Relaxed crystal structures

KSnAsTe (P4/mbm), relaxed in r2SCAN+rVV10:
{"group": "P4/mbm", "cell": {"a": 8.413, "c": 7.069}, "sites": [["K", "4e", 0, 0, 0.2359], ["Sn", "4f", 0, 0.5, 0.2251], ["As", "4g", 0.1736, 0.6736, 0], ["Te", "4h", 0.3235, 0.8235, 0.5]]}

K2TlAsTe3 (P213), relaxed in r2SCAN+rVV10:
{"group": "P2_13", "cell": {"a": 10.028}, "sites": [["K", "4a", 0.0632, 0.0632, 0.0632], ["K", "4a", 0.8066, 0.8066, 0.8066], ["Tl", "4a", 0.5893, 0.5893, 0.5893], ["As", "4a", 0.2809, 0.2809, 0.2809], ["Te", "12b", 0.0435, 0.2284, 0.3827]]}

Cs2TlAsTe3 (P213), relaxed in r2SCAN+rVV10:
{"group": "P2_13", "cell": {"a": 10.573}, "sites": [["Cs", "4a", 0.049, 0.049, 0.049], ["Cs", "4a", 0.8036, 0.8036, 0.8036], ["Tl", "4a", 0.5945, 0.5945, 0.5945], ["As", "4a", 0.2721, 0.2721, 0.2721], ["Te", "12b", 0.0556, 0.2049, 0.3764]]}

Cs3AsTe4 (Pnma), relaxed in r2SCAN+rVV10:
{"group": "Pnma", "cell": {"a": 10.248, "b": 12.58, "c": 11.164}, "sites": [["Cs", "8d", 0.0437, 0.9597, 0.3179], ["Cs", "4c", 0.1636, 0.25, 0.0974], ["As", "4c", 0.2487, 0.25, 0.5381], ["Te", "4c", 1.0288, 0.25, 0.4229], ["Te", "4c", 0.1997, 0.25, 0.7627], ["Te", "8d", 0.3721, 0.0708, 0.4814]]}

Cs3TaTe4 (Pnma), no spin, relaxed in r2SCAN+rVV10:
{"group": "Pnma", "cell": {"a": 10.87, "b": 12.496, "c": 10.833}, "sites": [["Cs", "8d", 0.0448, 0.9598, 0.2952], ["Cs", "4c", 0.1388, 0.25, 0.1015], ["Ta", "4c", 0.2165, 0.25, 0.5234], ["Te", "4c", 0.9935, 0.25, 0.4317], ["Te", "4c", 0.204, 0.25, 0.7628], ["Te", "8d", 0.3313, 0.0775, 0.4535]]}

Cs3AsTe4 (Pnma), relaxed in r2SCANh:
{"group": "Pnma", "cell": {"a": 10.531, "b": 12.657, "c": 11.298}, "sites": [["Cs", "8d", 0.049, 0.9584, 0.3137], ["Cs", "4c", 0.1628, 0.25, 0.0897], ["As", "4c", 0.2451, 0.25, 0.5318], ["Te", "4c", 0.0318, 0.25, 0.42], ["Te", "4c", 0.1981, 0.25, 0.7532], ["Te", "8d", 0.3671, 0.0777, 0.4783]]}

CsRbTlAsTe3 (P213), relaxed in r2SCAN+rVV10:
{"group": "P2_13", "cell": {"a": 10.395}, "sites": [["Cs", "4a", 0.0536, 0.0536, 0.0536], ["Rb", "4a", 0.7993, 0.7993, 0.7993], ["Tl", "4a", 0.5948, 0.5948, 0.5948], ["As", "4a", 0.2792, 0.2792, 0.2792], ["Te", "12b", 0.0604, 0.208, 0.3879]]}

CsAsTe (P-421c), relaxed in r2SCAN+rVV10:
{"group": "P-42_1c", "cell": {"a": 11.286, "c": 8.351}, "sites": [["Cs", "8e", 0.2858, 0.0979, 0.454], ["As", "8e", 0.0436, 0.14, 0.9476], ["Te", "8e", 0.0982, 0.2897, 0.17]]}

Cs2TlAs7 (P212121), relaxed in r2SCAN+rVV10:
{"group": "P2_12_12_1", "cell": {"a": 10.77, "b": 7.662, "c": 16.373}, "sites": [["Cs", "4a", 0.6745, 0.0334, 0.6221], ["Cs", "4a", 0.945, 0.0612, 0.8823], ["Tl", "4a", 0.4607, 0.0611, 0.8283], ["As", "4a", 0.191, 0.0782, 0.7373], ["As", "4a", 0.0225, 0.0702, 0.6427], ["As", "4a", 0.3279, 0.295, 0.6771], ["As", "4a", 0.3114, 0.8228, 0.7012], ["As", "4a", 0.1376, 0.0355, 0.5208], ["As", "4a", 0.3421, 0.1903, 0.542], ["As", "4a", 0.3286, -0.1388, 0.5583]]}

Cs2TlAs7 (P212121), relaxed in r2SCAN+rVV10:
{"group": "P2_12_12_1", "cell": {"a": 11.987, "b": 7.425, "c": 14.93}, "sites": [["Cs", "4a", 0.8114, 0.0627, 0.5401], ["Cs", "4a", 0.9619, 0.1214, 0.8695], ["Tl", "4a", 0.4406, 0.0626, 0.8779], ["As", "4a", 0.2066, 0.2115, 0.7323], ["As", "4a", 0.1224, 0.1396, 0.59], ["As", "4a", 0.4032, 0.2647, 0.7023], ["As", "4a", 0.226, 0.9089, 0.7929], ["As", "4a", 0.2591, 0.9346, 0.536], ["As", "4a", 0.4414, 0.0111, 0.6103], ["As", "4a", 0.3242, 0.7686, 0.674]]}

Cs2TlSb3As4 (P212121), relaxed in r2SCAN+rVV10:
{"group": "P2_12_12_1", "cell": {"a": 12.31, "b": 7.838, "c": 15.451}, "sites": [["Cs", "4a", 0.8137, 0.0984, 0.5346], ["Cs", "4a", 0.9574, 0.0935, 0.8659], ["Tl", "4a", 0.4217, 0.0365, 0.8563], ["As", "4a", 0.1837, 0.1707, 0.7156], ["As", "4a", 0.1163, 0.0931, 0.5744], ["As", "4a", 0.3701, 0.2667, 0.6985], ["As", "4a", 0.2034, 0.8972, 0.7876], ["Sb", "4a", 0.2685, 0.8942, 0.5226], ["Sb", "4a", 0.4578, 0.014, 0.6177], ["Sb", "4a", 0.3322, 0.734, 0.6862]]}
